Relaxed structures: C2/m Pt3Si(10-1) on R-3m RbLaO2(10-14)

2 cells of Pt3Si(10-1) on 3 of RbLaO2(10-14), with [010] along [20-2-1]; the film is strained by −0.6% and −0.8% in the plane and +0.8% along its normal. The learned potential PET-MAD placed the film on the substrate, for up to three pairs of terminations. DFT then relaxed up to 6 Å on each side of the interface, with the rest of the substrate held and the rest of the film rigid, and the same atoms of each slab alone.

The interface (21 La, 42 O, 60 Pt, 21 Rb and 20 Si atoms), relaxed in r2SCAN+rVV10:
164
Lattice="0 7.7844 0 -11.1671 0 0 0 0 44.8" pbc="T T F"
Rb -11.164 4.903 6.676
Rb -7.441 4.903 6.676
Rb -3.719 4.903 6.676
O -9.307 7.276 6.878
O -5.585 7.276 6.878
O -1.862 7.276 6.878
La -7.446 0.943 6.993
La -3.724 0.943 6.993
La -0.002 0.943 6.993
O -9.306 2.611 7.176
O -5.584 2.611 7.176
O -1.861 2.611 7.176
O -11.164 1.218 9.318
O -7.442 1.218 9.318
O -3.72 1.218 9.318
La -9.309 2.841 9.544
La -5.586 2.841 9.544
La -1.864 2.841 9.544
Rb -9.303 6.656 9.612
Rb -5.58 6.656 9.612
Rb -1.858 6.656 9.612
O -7.444 4.396 9.823
O -3.722 4.396 9.823
O 0 4.396 9.823
O -9.306 2.97 12.035
O -5.583 2.97 12.035
O -1.861 2.97 12.035
Rb -7.445 0.664 12.273
Rb -3.722 0.664 12.273
Rb 0 0.664 12.273
La -7.445 4.557 12.273
La -3.722 4.557 12.273
La 0 4.557 12.273
O -9.306 6.144 12.511
O -5.583 6.144 12.511
O -1.861 6.144 12.511
O -7.445 4.75 14.723
O -3.722 4.75 14.723
O 0 4.75 14.723
Rb -9.306 2.445 14.961
Rb -5.583 2.445 14.961
Rb -1.861 2.445 14.961
La -9.306 6.337 14.961
La -5.583 6.337 14.961
La -1.861 6.337 14.961
O -7.445 0.139 15.199
O -3.722 0.139 15.199
O 0 0.139 15.199
O -9.306 6.53 17.41
O -5.583 6.53 17.41
O -1.861 6.53 17.41
La -7.445 0.332 17.648
La -3.722 0.332 17.648
La 0 0.332 17.648
Rb -7.445 4.224 17.648
Rb -3.722 4.224 17.648
Rb 0 4.224 17.648
O -9.306 1.919 17.886
O -5.583 1.919 17.886
O -1.861 1.919 17.886
O -7.426 0.537 20.088
O -3.734 0.506 20.102
O -0.017 0.522 20.08
La -9.305 2.081 20.295
La -5.574 2.136 20.345
La -1.882 2.103 20.35
Rb -9.289 5.932 20.275
Rb -1.806 6.005 20.439
Rb -5.633 6.043 20.456
O -0.033 3.62 20.623
O -7.436 3.656 20.63
O -3.732 3.807 20.772
O -9.3 2.144 22.744
O -1.985 2.336 22.716
O -5.51 2.364 22.71
O -9.359 5.132 22.788
Rb -10.85 7.644 23.014
La -11.074 3.643 23.074
La -7.604 3.752 23.078
Rb -7.372 0.177 23.195
La -3.748 3.688 23.188
Rb -3.631 7.717 23.19
O -5.908 5.577 23.627
O -1.538 5.567 23.574
Si -6.225 5.672 25.245
Si -1.227 5.681 25.186
Pt -9.41 1.79 25.734
Pt -3.689 1.756 25.919
Pt -10.896 4.051 26.234
Pt -7.988 4.242 26.273
Pt -8.012 7.082 26.315
Pt -10.884 7.282 26.258
Pt -5.251 3.854 26.355
Pt -2.505 4.168 26.439
Pt -5.261 7.459 26.377
Pt -2.5 7.148 26.468
Pt -6.876 1.774 27.089
Pt -1.161 1.772 27.101
Si -9.569 5.657 27.415
Si -4.088 5.652 27.466
Si -9.123 1.763 27.953
Si -3.451 1.775 28.161
Pt -6.416 5.659 28.327
Pt -0.816 5.662 28.33
Pt -10.702 0.35 29.049
Pt -10.7 3.195 29.036
Pt -7.921 0.02 29.095
Pt -5.145 0.364 29.106
Pt -5.151 3.181 29.104
Pt -7.93 3.523 29.087
Pt -2.287 0.008 29.174
Pt -2.287 3.538 29.168
Pt -9.506 5.661 29.793
Pt -3.926 5.664 29.828
Si -6.715 1.773 30.245
Si -1.042 1.776 30.26
Si -6.281 5.662 30.655
Si -0.69 5.662 30.657
Pt -9.083 1.769 31.01
Pt -3.499 1.769 31.01
Pt -10.653 3.901 31.802
Pt -5.07 3.901 31.802
Pt -7.862 4.234 31.8
Pt -2.279 4.234 31.8
Pt -7.862 7.09 31.799
Pt -2.279 7.09 31.799
Pt -10.655 7.424 31.802
Pt -5.071 7.424 31.802
Pt -6.644 1.77 32.593
Pt -1.061 1.77 32.593
Si -9.429 5.662 32.959
Si -3.846 5.662 32.959
Si -9.053 1.77 33.35
Si -3.469 1.77 33.35
Pt -6.225 5.663 33.777
Pt -0.642 5.663 33.777
Pt -10.619 0.356 34.512
Pt -5.036 0.356 34.512
Pt -10.619 3.183 34.511
Pt -5.035 3.183 34.511
Pt -7.848 3.547 34.465
Pt -2.264 3.547 34.465
Pt -7.847 7.78 34.462
Pt -2.263 7.78 34.462
Pt -9.397 5.664 35.292
Pt -3.814 5.664 35.292
Si -6.676 1.77 35.58
Si -1.092 1.77 35.58
Si -6.187 5.66 36.153
Si -0.603 5.66 36.153
Pt -8.977 1.771 36.383
Pt -3.394 1.771 36.383
Pt -7.757 4.197 37.206
Pt -2.174 4.197 37.206
Pt -7.757 7.125 37.202
Pt -2.174 7.125 37.202
Pt -10.561 3.893 37.251
Pt -4.977 3.893 37.251
Pt -10.562 7.429 37.25
Pt -4.979 7.429 37.25
Pt -6.503 1.769 37.786
Pt -0.92 1.769 37.786
Si -9.351 5.663 38.16
Si -3.767 5.663 38.16

The strained slab of C2/m Pt3Si(10-1) alone (60 Pt and 20 Si atoms), relaxed in r2SCAN+rVV10:
80
Lattice="0 7.7844 0 -11.1671 0 0 0 0 25.92" pbc="T T F"
Si -6.47 5.644 6.607
Si -0.886 5.644 6.607
Pt -9.268 1.752 7.013
Pt -3.685 1.752 7.013
Pt -10.831 3.872 7.5
Pt -5.247 3.872 7.5
Pt -10.831 7.416 7.5
Pt -5.247 7.416 7.5
Pt -8.064 4.18 7.566
Pt -2.481 4.18 7.566
Pt -8.064 7.108 7.565
Pt -2.481 7.108 7.565
Pt -6.817 1.752 8.335
Pt -1.234 1.752 8.335
Si -9.635 5.644 8.621
Si -4.051 5.644 8.621
Si -9.104 1.752 9.234
Si -3.521 1.752 9.234
Pt -6.406 5.644 9.475
Pt -0.823 5.644 9.475
Pt -10.745 0.332 10.237
Pt -5.162 0.332 10.237
Pt -10.745 3.171 10.237
Pt -5.162 3.171 10.237
Pt -7.928 3.53 10.291
Pt -2.345 3.53 10.291
Pt -7.928 7.758 10.29
Pt -2.345 7.758 10.29
Pt -9.55 5.644 10.995
Pt -3.966 5.644 10.995
Si -6.714 1.751 11.41
Si -1.13 1.751 11.41
Si -6.321 5.643 11.822
Si -0.738 5.643 11.822
Pt -9.125 1.751 12.168
Pt -3.541 1.751 12.168
Pt -10.695 3.882 12.96
Pt -5.112 3.882 12.96
Pt -7.904 4.215 12.958
Pt -2.32 4.215 12.958
Pt -7.904 7.071 12.957
Pt -2.321 7.071 12.957
Pt -10.696 7.405 12.96
Pt -5.113 7.405 12.96
Pt -6.686 1.751 13.751
Pt -1.103 1.751 13.751
Si -9.471 5.644 14.117
Si -3.887 5.644 14.117
Si -9.095 1.752 14.508
Si -3.511 1.752 14.508
Pt -6.267 5.644 14.935
Pt -0.683 5.644 14.935
Pt -7.89 3.528 15.623
Pt -2.306 3.528 15.623
Pt -7.889 7.761 15.62
Pt -2.305 7.761 15.62
Pt -10.661 0.337 15.67
Pt -5.078 0.337 15.67
Pt -10.661 3.165 15.669
Pt -5.077 3.165 15.669
Pt -9.439 5.645 16.451
Pt -3.856 5.645 16.451
Si -6.717 1.751 16.738
Si -1.134 1.751 16.738
Si -6.228 5.641 17.311
Si -0.645 5.641 17.311
Pt -9.019 1.752 17.541
Pt -3.435 1.752 17.541
Pt -10.603 3.874 18.41
Pt -5.019 3.874 18.41
Pt -7.799 4.178 18.364
Pt -2.216 4.178 18.364
Pt -7.799 7.106 18.36
Pt -2.216 7.106 18.36
Pt -10.604 7.411 18.409
Pt -5.021 7.411 18.409
Pt -6.545 1.75 18.944
Pt -0.962 1.75 18.944
Si -9.392 5.644 19.318
Si -3.809 5.644 19.318
